Relaxed crystal structures

Sc2AuZn (Fm-3m), relaxed in r2SCAN:
{"group": "Fm-3m", "cell": {"a": 6.717}, "sites": [["Sc", "8c", 0.25, 0.25, 0.25], ["Au", "4a", 0, 0, 0], ["Zn", "4b", 0.5, 0.5, 0.5]]}

Nb5Au2Zn (Pmm2), relaxed in r2SCAN:
{"group": "Pmm2", "cell": {"a": 5.11, "b": 5.101, "c": 5.308}, "sites": [["Au", "1a", 0, 0, 0], ["Zn", "1d", 0.5, 0.5, 0.5007], ["Nb", "2e", 0.2525, 0, 0.49], ["Nb", "2h", 0.5, 0.2502, -0.0133], ["Au", "1b", 0, 0.5, 0.256], ["Nb", "1b", 0, 0.5, 0.7517]]}

Nb5Au2Zn (P4/mmm), relaxed in r2SCAN:
{"group": "P4/mmm", "cell": {"a": 3.507, "c": 11.398}, "sites": [["Zn", "1a", 0, 0, 0], ["Nb", "2h", 0.5, 0.5, 0.1207], ["Nb", "2g", 0, 0, 0.2541], ["Au", "2h", 0.5, 0.5, 0.3758], ["Nb", "1b", 0, 0, 0.5]]}

Nb3Au2 (I4/mmm), no spin, relaxed in r2SCAN:
{"group": "I4/mmm", "cell": {"a": 3.403, "c": 15.274}, "sites": [["Nb", "2a", 0, 0, 0], ["Nb", "4e", 0, 0, 0.3997], ["Au", "4e", 0, 0, 0.1994]]}

Hf4Au2Zn (Cmmm), relaxed in r2SCAN:
{"group": "Cmmm", "cell": {"a": 5.378, "b": 9.175, "c": 5.394}, "sites": [["Zn", "2b", 0.5, 0, 0], ["Au", "4e", 0.25, 0.25, 0], ["Hf", "4k", 0, 0, 0.258], ["Hf", "4j", 0, 0.3319, 0.5]]}

Hf4Au2Zn (I4/mmm), relaxed in r2SCAN:
{"group": "I4/mmm", "cell": {"a": 3.389, "c": 23.687}, "sites": [["Zn", "2a", 0, 0, 0], ["Hf", "4e", 0, 0, 0.4292], ["Hf", "4e", 0, 0, 0.1521], ["Au", "4e", 0, 0, 0.2852]]}

Hf5Au2Zn (P4/nmm), relaxed in r2SCAN:
{"group": "P4/nmm", "origin": 1, "cell": {"a": 4.496, "c": 15.576}, "sites": [["Hf", "2a", 0, 0, 0], ["Au", "2c", 0, 0.5, 0.123], ["Zn", "2c", 0, 0.5, 0.8816], ["Hf", "4f", 0, 0, 0.2427], ["Hf", "2c", 0, 0.5, 0.3762], ["Hf", "2c", 0, 0.5, 0.6238], ["Au", "2b", 0, 0, 0.5]]}
